Relaxed point defects in Te6Bi3Sb (R3m)

Each is one defect in a periodic cell, named by the atoms that it adds and removes. Nearby atoms may have rearranged, and its site needn't be the most stable one. Unless it was free, the lattice is the bulk crystal's, which may come from another functional.

One interstitial Bi atom (Bi22Sb7Te42, charge -3), loosely relaxed in r2SCAN+rVV10:
71
Lattice="-8.7311 -7.5614 0 2.1828 -11.3421 0 0 -2.5205 20.9062" pbc="T T T"
Bi -6.537 -6.444 1.785
Bi -2.148 -13.896 1.908
Bi -0.008 -10.197 1.889
Bi -2.052 -6.435 1.853
Bi -6.5 -13.925 1.99
Bi -4.329 -10.173 2.027
Bi 0.012 -2.613 1.971
Te -4.286 -5.19 3.445
Te -6.527 -16.549 3.551
Te -0.002 -12.629 3.686
Te -6.578 -8.883 3.669
Te -2.127 -8.875 3.705
Te 0.018 -5.111 3.719
Te -4.324 -12.689 3.756
Bi -2.925 -15.725 6.424
Te -5.816 -15.111 6.466
Te -4.661 -8.154 6.71
Te -0.181 -7.366 6.839
Te -1.757 -3.249 6.826
Te -2.14 -11.325 6.931
Te -6.485 -18.836 6.962
Te -6.514 -11.328 7.053
Sb -2.669 -6.058 7.379
Sb -4.124 -17.718 8.307
Sb -1.896 -13.802 8.488
Sb -6.776 -13.727 8.722
Sb -4.337 -10.201 8.717
Sb -0.036 -9.964 8.678
Sb 0.169 -2.263 8.678
Te -6.505 -16.377 10.534
Te -4.33 -12.749 10.509
Te -2.147 -8.719 10.484
Te 0.13 -12.466 10.594
Te -6.363 -8.767 10.633
Te -4.281 -4.995 10.62
Te -0.142 -4.926 10.609
Bi -6.601 -11.362 12.45
Bi -4.227 -15.161 12.521
Bi -2.219 -11.216 12.451
Bi 0.112 -7.501 12.495
Bi -6.501 -18.858 12.559
Bi -4.299 -7.473 12.598
Bi -2.213 -3.74 12.62
Te -4.356 -10.068 14.246
Te -0.004 -10.056 14.227
Te -6.538 -13.821 14.279
Te -2.222 -13.75 14.312
Te -2.103 -6.257 14.333
Te 0.066 -2.478 14.295
Te -4.294 -17.631 14.356
Te -6.505 -16.441 17.013
Te -2.153 -16.424 17.031
Te -4.324 -12.658 17.022
Te 0.073 -12.666 16.996
Te -6.466 -8.89 17.022
Te -2.13 -8.862 17.021
Te 0.052 -5.081 17.04
Bi -6.501 -18.963 18.743
Bi 0.022 -15.178 18.744
Bi -2.12 -11.392 18.726
Bi -4.354 -15.167 18.751
Bi -6.502 -11.396 18.761
Bi -4.324 -7.608 18.763
Bi 0.039 -7.609 18.765
Te -4.34 -17.694 20.823
Te -2.198 -13.922 20.797
Te -4.271 -10.19 20.793
Te 0.118 -10.151 20.765
Te -2.155 -6.359 20.808
Te -0.003 -2.61 20.786
Te -6.518 -13.915 20.861

One interstitial Bi atom (Bi22Sb7Te42, charge +2, atomic moments summing to 0.7 μB), relaxed in r2SCAN+rVV10:
71
Lattice="-8.7311 -7.5614 0 2.1828 -11.3421 0 0 -2.5205 20.9062" pbc="T T T"
Te -6.595 -11.321 0.002
Te -2.224 -11.319 0.015
Te 2.161 -11.306 0.03
Te -2.191 -3.794 0.008
Bi -6.571 -13.864 2.013
Bi -2.178 -13.857 2.065
Bi -4.413 -10.092 2.093
Bi -0.019 -10.079 2.051
Bi -6.567 -6.273 2.089
Bi -2.181 -6.32 2.074
Bi -0.026 -2.513 2.051
Te -6.576 -16.358 3.78
Te -4.396 -12.609 3.78
Te -0.035 -12.587 3.792
Te -6.595 -8.803 3.799
Te -2.217 -8.82 3.79
Te -4.378 -5.027 3.791
Te -0.014 -5.037 3.768
Te -6.513 -18.913 6.587
Te -4.287 -15.156 6.564
Te -6.513 -11.36 6.592
Te -2.145 -11.35 6.599
Te -4.334 -7.589 6.59
Te 0.038 -7.581 6.582
Te -2.114 -3.808 6.578
Sb -4.314 -17.689 8.213
Sb -6.489 -13.866 8.207
Sb -2.159 -13.897 8.241
Sb 0.001 -10.086 8.217
Sb -2.156 -6.311 8.223
Sb 0.017 -2.54 8.224
Sb -4.327 -10.108 8.274
Te -6.524 -16.401 10.205
Te -4.296 -12.644 10.167
Te 0.02 -12.609 10.214
Te -6.543 -8.842 10.199
Te -2.174 -8.822 10.184
Te 0.089 -5.091 10.157
Te -4.34 -5.029 10.194
Bi -2.042 -3.853 11.994
Bi -6.516 -18.881 12.217
Bi -4.393 -15.21 12.247
Bi -6.379 -11.446 12.18
Bi -2.118 -11.273 12.231
Bi -4.433 -7.607 12.204
Bi 0.105 -7.641 12.206
Te -8.55 -10.094 13.864
Te -2.167 -6.452 13.908
Te -4.364 -17.653 14.022
Te -6.56 -13.897 13.989
Te -4.336 -10.062 13.971
Te 0.026 -10.095 14.013
Te -2.67 -13.583 14.174
Bi -0.239 -14.979 15.238
Te -6.543 -16.367 17.101
Te -4.435 -12.555 17.124
Te -6.534 -8.815 17.096
Te -2.192 -8.835 17.085
Te -2.238 -16.379 17.227
Te -0.002 -12.562 17.227
Te -0.01 -5.03 17.176
Bi -0.036 -7.599 18.836
Bi -6.457 -18.838 18.877
Bi -4.469 -15.033 18.889
Bi -6.569 -11.293 18.871
Bi -2.279 -11.302 18.882
Bi -4.359 -7.626 18.868
Bi -0.02 -15.112 19.063
Te -4.371 -17.628 20.891
Te -4.386 -10.065 20.9
Te -0.022 -10.077 20.892

One interstitial Sb atom (Bi21Sb8Te42, charge +1), relaxed in r2SCAN+rVV10:
71
Lattice="-8.7311 -7.5614 0 2.1828 -11.3421 0 0 -2.5205 20.9062" pbc="T T T"
Bi -6.539 -6.262 1.834
Bi -6.547 -13.755 1.878
Bi -2.169 -13.776 1.881
Bi -0.057 -10.078 1.927
Bi -4.36 -9.987 1.866
Bi -2.095 -6.287 1.907
Bi -0.014 -2.477 1.959
Te -6.577 -16.313 3.619
Te -4.372 -12.463 3.566
Te -6.545 -8.766 3.647
Te -4.329 -4.988 3.611
Te -0.024 -12.566 3.701
Te -2.201 -8.793 3.679
Te 0.011 -5.006 3.695
Sb -4.355 -17.01 5.822
Te -4.345 -14.304 6.565
Te 0.013 -7.611 6.844
Te -6.583 -19.104 6.923
Te -6.606 -11.363 6.913
Te -2.11 -11.35 6.882
Te -4.326 -7.752 6.907
Te -2.161 -3.85 6.854
Sb -6.616 -13.879 8.541
Sb -2.1 -13.842 8.538
Sb -2.195 -6.367 8.545
Sb -4.395 -17.891 8.585
Sb -4.357 -10.248 8.621
Sb 0.004 -10.094 8.55
Sb -0.04 -2.695 8.612
Te -4.397 -5.098 10.428
Te -6.516 -16.445 10.456
Te -4.377 -12.7 10.485
Te -0.015 -12.631 10.485
Te -6.55 -9.039 10.543
Te -2.184 -8.88 10.465
Te -0.024 -5.168 10.481
Bi -6.541 -18.968 12.53
Bi -4.385 -15.211 12.544
Bi -2.199 -11.418 12.514
Bi 0.019 -7.666 12.537
Bi -4.365 -7.623 12.489
Bi -2.222 -3.855 12.513
Bi -6.552 -11.418 12.571
Te -2.203 -13.907 14.244
Te -4.383 -10.119 14.245
Te -2.199 -6.361 14.225
Te -0.036 -2.587 14.243
Te -4.367 -17.723 14.251
Te -6.566 -13.974 14.282
Te -0.017 -10.169 14.251
Te -6.524 -16.402 17.036
Te -2.158 -16.344 17.003
Te -4.349 -12.567 16.991
Te 0.036 -12.595 17.015
Te -6.527 -8.798 17.024
Te -2.162 -8.792 17.004
Te 0.025 -5.032 17.027
Bi -4.367 -15.079 18.706
Bi 0.016 -15.101 18.729
Bi -6.53 -11.294 18.734
Bi -2.165 -11.304 18.702
Bi -4.345 -7.512 18.732
Bi 0.009 -7.534 18.744
Bi -6.532 -18.883 18.764
Te -4.337 -9.998 20.746
Te -4.358 -17.591 20.766
Te -6.546 -13.816 20.77
Te -2.178 -13.82 20.778
Te 0.006 -10.08 20.782
Te -2.155 -6.278 20.788
Te 0 -2.51 20.798

One interstitial Sb atom (Bi21Sb8Te42, charge +3), relaxed in r2SCAN+rVV10:
71
Lattice="-8.7311 -7.5614 0 2.1828 -11.3421 0 0 -2.5205 20.9062" pbc="T T T"
Te -6.514 -18.879 0.143
Te -4.346 -15.128 0.083
Te -6.557 -11.316 0.091
Te -2.217 -11.323 0.144
Te -4.365 -7.554 0.073
Te -0.011 -7.576 0.089
Te -2.175 -3.818 0.144
Bi -6.543 -13.864 2.108
Bi -2.178 -13.876 2.178
Bi -4.406 -10.095 2.221
Bi -0.003 -10.091 2.185
Bi -6.543 -6.268 2.227
Bi -2.155 -6.34 2.211
Bi -0.01 -2.513 2.179
Te -6.556 -16.348 3.891
Te -4.387 -12.611 3.893
Te -0.027 -12.604 3.903
Te -6.582 -8.803 3.93
Te -2.196 -8.841 3.925
Te -4.347 -5.036 3.928
Te 0.012 -5.048 3.875
Te -6.563 -18.902 6.622
Te -4.324 -15.146 6.623
Te 0.013 -7.546 6.627
Te -2.138 -3.785 6.641
Te -6.527 -11.347 6.661
Te -2.183 -11.337 6.67
Te -4.361 -7.597 6.655
Sb -4.366 -17.693 8.239
Sb -6.498 -13.857 8.246
Sb -2.158 -13.877 8.288
Sb -0.042 -10.045 8.259
Sb -2.177 -6.298 8.282
Sb -0.005 -2.508 8.285
Sb -4.365 -10.087 8.358
Te -0.019 -12.56 10.22
Te -4.399 -5.063 10.212
Te 0.028 -5.053 10.21
Te -6.558 -16.386 10.296
Te -4.353 -12.627 10.266
Te -6.566 -8.82 10.28
Te -2.186 -8.8 10.271
Bi -2.178 -3.8 11.977
Bi -6.597 -18.837 12.305
Bi -4.412 -15.208 12.303
Bi -6.453 -11.443 12.272
Bi -2.159 -11.226 12.297
Bi -4.498 -7.613 12.299
Bi 0.09 -7.568 12.301
Te -2.203 -13.841 13.983
Te -2.207 -6.297 13.969
Te 0.007 -2.539 13.966
Te -4.418 -17.662 14.106
Te -6.521 -13.874 14.096
Te -4.392 -10.086 14.079
Te -0.019 -10.042 14.101
Sb -0.005 -15.112 15.608
Te -6.531 -16.382 17.199
Te -4.383 -12.595 17.175
Te -2.166 -8.856 17.167
Te -6.502 -8.805 17.169
Te -2.188 -16.364 17.31
Te 0.019 -12.598 17.318
Te 0.011 -5.057 17.302
Bi -6.421 -18.855 18.969
Bi -4.455 -15.035 18.994
Bi -6.499 -11.271 18.951
Bi -2.267 -11.332 18.965
Bi -0.021 -7.676 18.972
Bi -4.315 -7.631 18.953
Bi -0.002 -15.115 19.267

One interstitial Sb atom (Bi21Sb8Te42, charge +5), relaxed in r2SCAN+rVV10:
71
Lattice="-8.7311 -7.5614 0 2.1828 -11.3421 0 0 -2.5205 20.9062" pbc="T T T"
Te -4.352 -15.124 0.004
Te -6.534 -11.33 0.004
Te -2.175 -11.301 0.004
Te -2.193 -3.783 0.04
Bi -6.721 -6.308 1.838
Bi -2.033 -6.473 1.94
Bi -2.205 -13.6 1.97
Bi -4.321 -10.077 2.033
Bi -0.185 -2.686 1.997
Bi -6.519 -13.853 2.09
Bi 0.041 -10.08 2.084
Te -4.354 -5.03 3.457
Te -6.623 -8.84 3.731
Te -6.524 -16.379 3.792
Te -4.371 -12.554 3.811
Te -0.011 -12.595 3.8
Te -2.157 -8.857 3.798
Te -0.032 -5.083 3.795
Te -5.167 -8.233 6.11
Sb -4.262 -5.558 6.156
Te -4.274 -15.156 6.81
Te -6.554 -11.426 6.82
Te -2.138 -11.356 6.769
Te -0.007 -7.508 6.784
Te -6.615 -18.818 6.865
Te -1.954 -3.616 6.851
Sb -4.33 -10.285 8.444
Sb -0.076 -10.015 8.442
Sb -6.671 -13.806 8.497
Sb -2.066 -13.782 8.53
Sb -1.989 -6.138 8.552
Sb 0.1 -2.35 8.559
Sb -4.571 -17.647 8.653
Te -4.366 -12.558 10.3
Te 0.006 -5.061 10.34
Te -6.493 -16.419 10.381
Te -2.161 -16.307 10.433
Te 0.033 -12.567 10.434
Te -2.194 -8.734 10.44
Te -6.509 -8.797 10.45
Bi -6.493 -18.909 12.518
Bi -4.335 -15.134 12.539
Bi -2.158 -11.268 12.465
Bi -4.324 -7.504 12.493
Bi -2.244 -3.718 12.515
Bi -0.05 -7.561 12.612
Bi -6.491 -11.287 12.658
Te -2.187 -13.806 14.231
Te -0.011 -10.101 14.231
Te -4.367 -17.581 14.258
Te -6.536 -13.849 14.265
Te -4.344 -10.023 14.265
Te -2.184 -6.255 14.258
Te 0.01 -2.498 14.267
Te -6.548 -16.38 17.123
Te -2.184 -16.394 17.088
Te -4.341 -12.591 17.116
Te 0.03 -12.615 17.08
Te -6.497 -8.831 17.092
Te -2.133 -8.797 17.104
Te 0.045 -5.053 17.119
Bi -6.512 -18.93 18.793
Bi -4.392 -15.094 18.829
Bi -0.011 -15.145 18.751
Bi -2.16 -11.268 18.791
Bi -4.39 -7.579 18.81
Bi -6.524 -11.361 18.877
Bi 0.038 -7.537 18.879
Te 2.142 -13.893 20.88
Te -4.338 -10.082 20.889
Te 0.066 -10.106 20.897

One interstitial Sb atom (Bi21Sb8Te42, charge -1), loosely relaxed in r2SCAN+rVV10:
71
Lattice="-8.7311 -7.5614 0 2.1828 -11.3421 0 0 -2.5205 20.9062" pbc="T T T"
Bi -6.508 -6.41 1.84
Bi -6.497 -13.92 1.919
Bi -2.118 -13.903 1.876
Bi 0.004 -10.184 1.889
Bi -4.303 -10.113 1.914
Bi -2.103 -6.37 1.87
Bi 0.044 -2.585 1.984
Te -6.544 -16.538 3.548
Te -4.293 -5.128 3.535
Te -4.279 -12.587 3.608
Te 0.01 -12.653 3.69
Te -6.498 -8.858 3.681
Te -2.142 -8.857 3.662
Te 0.034 -5.112 3.687
Te -5.637 -14.558 6.119
Sb -3.233 -15.712 6.627
Te -6.476 -18.839 6.901
Te -2.146 -11.388 6.899
Te -6.582 -11.203 6.989
Te -4.3 -7.713 6.959
Te -0.168 -7.501 6.993
Te -1.972 -3.711 6.969
Sb -4.229 -17.671 8.536
Sb -2.039 -13.878 8.526
Sb -6.737 -13.741 8.598
Sb -4.301 -10.154 8.65
Sb 0.022 -10.084 8.628
Sb -2.224 -6.297 8.644
Sb 0.093 -2.367 8.617
Te -6.512 -16.366 10.49
Te -4.36 -12.688 10.516
Te -2.161 -8.797 10.526
Te -2.189 -16.357 10.598
Te 0.064 -12.507 10.604
Te -6.456 -8.859 10.624
Te -0.072 -4.973 10.587
Bi -6.538 -18.881 12.538
Bi -2.187 -11.36 12.54
Bi -6.513 -11.333 12.531
Bi -4.341 -15.145 12.578
Bi -4.345 -7.526 12.605
Bi 0.07 -7.543 12.554
Bi -2.167 -3.771 12.599
Te -4.348 -17.648 14.337
Te -6.535 -13.879 14.307
Te -2.202 -13.832 14.319
Te -4.355 -10.08 14.3
Te -0.015 -10.081 14.272
Te -2.132 -6.281 14.314
Te 0.029 -2.501 14.292
Te -6.506 -16.449 17.014
Te -2.144 -16.408 17.013
Te 0.059 -12.651 17
Te -4.326 -12.642 17.021
Te -6.488 -8.871 17.023
Te -2.137 -8.848 17.01
Te 0.061 -5.088 17.028
Bi -6.514 -18.95 18.747
Bi -4.346 -15.166 18.743
Bi 0.033 -15.162 18.731
Bi -2.136 -11.377 18.724
Bi -4.322 -7.594 18.743
Bi -6.51 -11.383 18.755
Bi 0.039 -7.601 18.751
Te -2.174 -13.912 20.743
Te -4.29 -10.11 20.742
Te -4.327 -17.683 20.79
Te -6.519 -13.904 20.813
Te -8.709 -10.161 20.79
Te 0.077 -10.147 20.775
Te -2.116 -6.337 20.783

One interstitial Sb atom (Bi21Sb8Te42, charge -3), relaxed in r2SCAN+rVV10:
71
Lattice="-8.7311 -7.5614 0 2.1828 -11.3421 0 0 -2.5205 20.9062" pbc="T T T"
Bi 0.193 -10.173 1.81
Bi -2.148 -13.922 1.941
Bi -4.288 -10.127 1.891
Bi -6.494 -13.904 1.959
Bi -6.456 -6.349 1.981
Bi -2.095 -6.34 1.963
Bi 0.062 -2.596 2
Te -1.936 -8.965 3.521
Te 0.003 -12.635 3.627
Te -6.459 -16.462 3.685
Te -4.325 -12.564 3.653
Te -6.486 -8.859 3.722
Te -4.322 -5.053 3.728
Te 0.052 -5.104 3.754
Te -3.656 -7.874 5.889
Te -4.266 -14.333 6.746
Te 1.571 -11.823 6.829
Te 0.545 -7.842 6.849
Te -2.189 -3.808 6.84
Sb -5.349 -17.029 6.982
Te -6.65 -11.174 7.03
Te -2.291 -11.268 7.128
Sb -2.128 -6.513 7.84
Sb -5.111 -6.699 8.095
Sb -6.486 -13.673 8.658
Sb -2.229 -13.69 8.669
Sb -0.069 -10.219 8.653
Sb -4.654 -9.576 8.743
Sb -0.156 -2.644 8.671
Te -6.482 -16.364 10.569
Te -4.37 -12.504 10.586
Te -2.246 -8.774 10.59
Te -0.068 -5.147 10.569
Te -2.223 -16.294 10.725
Te -0.01 -12.57 10.672
Te -6.749 -8.842 10.693
Bi -4.385 -15.073 12.545
Bi 0.131 -7.594 12.503
Bi -6.681 -11.309 12.583
Bi -2.217 -11.242 12.58
Bi -4.391 -7.507 12.588
Bi -6.613 -18.779 12.684
Bi -2.278 -3.827 12.653
Te -4.39 -17.568 14.347
Te -2.22 -13.809 14.344
Te -4.434 -10.074 14.313
Te -2.198 -6.347 14.312
Te -6.626 -13.871 14.37
Te -0.078 -10.044 14.402
Te -0.037 -2.458 14.365
Te -2.104 -16.401 17.035
Te -4.278 -12.649 17.016
Te 0.069 -12.644 17.047
Te -6.461 -8.843 17.035
Te 0.076 -5.085 17.012
Te -6.491 -16.43 17.065
Te -2.129 -8.849 17.054
Bi -6.483 -18.946 18.773
Bi 0.091 -15.163 18.759
Bi -4.276 -15.15 18.778
Bi -6.475 -11.39 18.757
Bi -2.139 -11.382 18.778
Bi -4.32 -7.577 18.774
Bi 0.06 -7.592 18.758
Te -4.343 -17.69 20.828
Te -6.482 -13.89 20.826
Te -2.123 -13.904 20.786
Te -8.582 -10.185 20.774
Te -4.285 -10.083 20.803
Te 0.054 -10.097 20.813
Te -2.118 -6.333 20.855

One interstitial Sb atom (Bi21Sb8Te42, charge -2, atomic moments summing to 0.5 μB), relaxed in r2SCAN+rVV10:
71
Lattice="-8.7311 -7.5614 0 2.1828 -11.3421 0 0 -2.5205 20.9062" pbc="T T T"
Bi 0.174 -10.174 1.784
Bi -2.161 -13.887 1.918
Bi -4.288 -10.106 1.9
Bi -2.089 -6.316 1.942
Bi -6.486 -13.867 1.964
Bi -6.444 -6.323 1.961
Bi 0.064 -2.575 1.994
Te -1.938 -8.941 3.51
Te -6.472 -16.443 3.637
Te -0.003 -12.617 3.613
Te -4.315 -12.548 3.669
Te -6.485 -8.834 3.711
Te -4.308 -4.982 3.689
Te 0.052 -5.079 3.75
Te -3.72 -7.73 5.788
Te -4.253 -14.402 6.798
Te 1.507 -11.838 6.833
Te 0.555 -7.871 6.849
Te -2.212 -3.796 6.889
Sb -5.385 -17.077 7.013
Te -6.647 -11.207 7.035
Te -2.343 -11.22 7.128
Sb -2.178 -6.52 7.825
Sb -5.106 -6.965 8.129
Sb -6.514 -13.717 8.698
Sb -2.22 -13.711 8.708
Sb -0.101 -10.196 8.694
Sb -0.135 -2.637 8.693
Sb -4.616 -9.851 8.834
Te -6.46 -16.384 10.515
Te -4.375 -12.554 10.629
Te -2.233 -8.799 10.599
Te -0.073 -5.148 10.556
Te -2.199 -16.276 10.685
Te -0.013 -12.575 10.683
Te -6.738 -8.819 10.691
Bi 0.129 -7.593 12.498
Bi -4.35 -15.113 12.556
Bi -6.687 -11.309 12.582
Bi -2.207 -11.247 12.602
Bi -4.391 -7.523 12.601
Bi -2.295 -3.833 12.635
Bi -6.608 -18.838 12.705
Te -6.605 -13.871 14.345
Te -4.435 -10.065 14.309
Te -2.175 -6.351 14.295
Te -4.381 -17.6 14.359
Te -2.22 -13.831 14.355
Te -0.062 -10.032 14.391
Te -0.038 -2.466 14.376
Te -2.099 -16.385 17.037
Te -4.274 -12.636 17.012
Te 0.069 -12.616 17.044
Te -6.455 -8.827 17.042
Te 0.082 -5.063 17.015
Te -6.486 -16.415 17.063
Te -2.126 -8.817 17.053
Bi -6.458 -11.369 18.732
Bi -6.479 -18.93 18.773
Bi -4.286 -15.146 18.765
Bi 0.095 -15.138 18.754
Bi -2.126 -11.358 18.771
Bi -4.309 -7.556 18.784
Bi 0.055 -7.573 18.763
Te -4.34 -17.665 20.814
Te -6.481 -13.879 20.833
Te -2.12 -13.859 20.767
Te -8.579 -10.166 20.782
Te -4.278 -10.068 20.801
Te 0.068 -10.07 20.808
Te -2.113 -6.301 20.841

One interstitial Te atom (Bi21Sb7Te43, charge +2), relaxed in r2SCAN+rVV10:
71
Lattice="-8.7311 -7.5614 0 2.1828 -11.3421 0 0 -2.5205 20.9062" pbc="T T T"
Bi -4.401 -9.978 1.944
Bi -6.592 -6.143 1.938
Bi -2.19 -6.138 1.943
Bi -2.226 -13.686 1.957
Bi 0.064 -10.004 1.996
Bi -0.09 -2.439 1.991
Bi -6.59 -13.752 2.057
Te -6.658 -8.682 3.645
Te -4.413 -4.84 3.609
Te -2.144 -8.677 3.657
Te -6.556 -16.284 3.767
Te -4.401 -12.472 3.751
Te -0.046 -12.503 3.758
Te -0.052 -4.919 3.765
Te -4.324 -9.215 5.968
Te -4.325 -6.577 6.599
Te -6.504 -18.879 6.821
Te 0.024 -7.56 6.808
Te -4.4 -15.089 6.868
Te -6.542 -11.488 6.906
Te -2.095 -11.52 6.876
Te -2.082 -3.731 6.852
Sb -6.574 -13.983 8.537
Sb 0.006 -10.1 8.477
Sb 0.051 -2.453 8.512
Sb -4.453 -17.548 8.576
Sb -2.113 -13.952 8.574
Sb -4.347 -10.392 8.649
Sb -2.022 -6.188 8.564
Te 0.021 -12.588 10.42
Te -6.481 -8.817 10.411
Te -2.189 -8.824 10.406
Te -6.573 -16.424 10.454
Te -4.352 -12.778 10.497
Te -4.345 -5.084 10.467
Te 0.024 -4.983 10.467
Bi -6.51 -18.954 12.537
Bi -6.499 -11.331 12.542
Bi -2.168 -11.334 12.495
Bi -4.337 -7.589 12.503
Bi -0.029 -7.554 12.504
Bi -2.182 -3.787 12.497
Bi -4.345 -15.18 12.619
Te -6.575 -13.861 14.249
Te -0.005 -10.063 14.231
Te -2.188 -6.276 14.249
Te -4.358 -17.706 14.292
Te -2.18 -13.839 14.257
Te -4.342 -10.086 14.267
Te 0.004 -2.55 14.251
Te -6.54 -16.3 17.087
Te -2.193 -16.286 17.068
Te -4.365 -12.512 17.081
Te 0.003 -12.507 17.058
Te -6.551 -8.77 17.09
Te -2.177 -8.692 17.073
Te 0.002 -4.963 17.075
Bi -6.56 -18.806 18.812
Bi -4.372 -15.004 18.821
Bi -0.015 -15.019 18.778
Bi -6.552 -11.263 18.826
Bi -2.184 -11.218 18.796
Bi -4.406 -7.456 18.798
Bi -0.005 -7.47 18.812
Te -4.399 -17.519 20.849
Te 2.156 -13.783 20.847
Te -2.191 -13.694 20.832
Te -2.226 -6.189 20.835
Te -6.569 -13.773 20.892
Te -4.388 -9.971 20.856
Te 0 -9.989 20.865

One interstitial Te atom (Bi21Sb7Te43, charge +4), relaxed in r2SCAN+rVV10:
71
Lattice="-8.7311 -7.5614 0 2.1828 -11.3421 0 0 -2.5205 20.9062" pbc="T T T"
Te 2.166 -11.311 0.047
Te -4.378 -15.14 0.131
Te -6.606 -11.308 0.131
Te -2.174 -11.293 0.131
Te -4.403 -7.559 0.076
Te -0.009 -7.55 0.064
Te -2.219 -3.732 0.075
Bi -2.207 -6.285 2.084
Bi -6.565 -13.857 2.161
Bi -2.228 -13.83 2.165
Bi -4.395 -10.073 2.167
Bi -0.023 -10.025 2.221
Bi -6.536 -6.32 2.199
Bi -0.068 -2.52 2.208
Te -6.554 -16.357 3.912
Te -4.424 -12.582 3.888
Te -0.066 -12.568 3.912
Te -6.587 -8.823 3.903
Te -2.221 -8.769 3.872
Te -4.378 -5.026 3.859
Te -0.048 -5.031 3.867
Te -6.577 -18.918 6.63
Te -4.348 -15.112 6.611
Te -2.231 -11.324 6.601
Te 0.008 -7.567 6.598
Te -4.38 -7.528 6.605
Te -2.19 -3.758 6.64
Te -6.591 -11.322 6.654
Sb -4.392 -17.616 8.246
Sb -0.03 -10.118 8.205
Sb -4.455 -10.029 8.226
Sb -2.159 -6.265 8.214
Sb -6.554 -13.872 8.26
Sb -2.221 -13.831 8.258
Sb -0.04 -2.506 8.343
Te -6.612 -16.391 10.184
Te -4.416 -12.544 10.185
Te -6.582 -8.776 10.245
Te -4.37 -5.037 10.181
Te -0.021 -5.048 10.239
Te -0.064 -12.575 10.258
Te -2.227 -8.812 10.279
Bi -4.391 -15.126 11.917
Bi -6.547 -11.18 12.248
Bi -2.117 -3.883 12.229
Bi -6.735 -18.943 12.266
Bi -2.285 -11.257 12.277
Bi -0.083 -7.647 12.261
Bi -4.299 -7.544 12.269
Te -4.429 -17.6 13.938
Te -2.235 -13.877 13.943
Te -6.587 -13.826 13.935
Te -0.06 -2.514 14.032
Te -0.093 -10.084 14.067
Te -4.424 -10.015 14.068
Te -2.184 -6.302 14.053
Te -4.426 -15.086 15.585
Te 0.031 -12.563 17.16
Te -6.551 -8.848 17.167
Te -2.184 -8.792 17.201
Te -0.056 -5.001 17.182
Te -2.214 -16.379 17.29
Te -6.563 -16.339 17.308
Te -4.364 -12.595 17.306
Bi -6.507 -18.968 18.948
Bi 0.012 -15.019 18.945
Bi -6.661 -11.325 18.958
Bi -2.058 -11.268 18.96
Bi -4.417 -7.668 18.968
Bi -0.119 -7.43 18.998
Bi -4.385 -15.096 19.272

One interstitial Te atom (Bi21Sb7Te43, charge -2), relaxed in r2SCAN+rVV10:
71
Lattice="-8.7311 -7.5614 0 2.1828 -11.3421 0 0 -2.5205 20.9062" pbc="T T T"
Te 2.119 -11.307 0.035
Te -4.432 -15.118 0.085
Te -6.62 -11.29 0.102
Te -2.234 -11.307 0.055
Te -4.397 -7.531 0.057
Te -0.075 -7.518 0.081
Te -2.288 -3.687 0.099
Bi -6.598 -13.831 2.147
Bi -2.232 -13.841 2.128
Bi -4.41 -10.053 2.136
Bi -0.055 -10.043 2.116
Bi -6.604 -6.284 2.108
Bi -2.262 -6.262 2.1
Bi -0.075 -2.481 2.143
Te -6.606 -16.359 3.835
Te -2.227 -8.748 3.829
Te -4.475 -5.028 3.84
Te -0.083 -5.008 3.844
Te -4.414 -12.564 3.872
Te -0.079 -12.548 3.877
Te -6.604 -8.805 3.851
Te -2.313 -3.9 6.408
Te -6.479 -11.431 6.542
Te -2.097 -11.165 6.486
Te -6.533 -18.877 6.604
Te -4.365 -15.156 6.601
Te -4.369 -7.618 6.594
Te 0.062 -7.558 6.597
Sb 0.054 -2.556 8.098
Sb -4.366 -17.699 8.194
Sb -2.072 -13.879 8.165
Sb -4.336 -10.175 8.24
Sb -2.191 -6.256 8.166
Sb -6.512 -13.925 8.273
Sb -0.142 -10.016 8.349
Te -2.031 -16.128 9.939
Te -6.718 -9.047 9.862
Te 0.029 -5.051 10.145
Te -6.505 -16.413 10.211
Te -4.325 -12.694 10.183
Te 0.071 -12.59 10.177
Te -2.26 -8.809 10.183
Te -5.207 -7.163 11.958
Bi -6.45 -11.387 12.193
Bi -2.119 -11.391 12.166
Bi 0.039 -7.626 12.175
Bi -2.079 -3.772 12.191
Bi -6.182 -18.86 12.432
Bi -4.222 -15.441 12.373
Te -6.491 -13.87 13.869
Te -0.033 -10.113 13.929
Te -2.09 -13.935 13.955
Te 0.088 -2.518 13.998
Te -1.783 -6.14 14.14
Te -4.3 -10.511 14.166
Bi -4.464 -7.494 14.67
Te -5.018 -17.249 14.75
Te -0.029 -12.553 17.138
Te -2.237 -16.314 17.228
Te -4.411 -12.641 17.194
Te -6.62 -8.801 17.217
Te -2.212 -8.778 17.201
Te 0.008 -4.993 17.2
Te -6.726 -16.253 17.288
Bi -6.654 -18.83 18.945
Bi -0.01 -15.052 18.908
Bi -6.587 -11.324 18.947
Bi -2.245 -11.336 18.906
Bi -4.46 -15.066 18.993
Bi -4.428 -7.516 18.97
Bi -0.108 -7.46 19.013
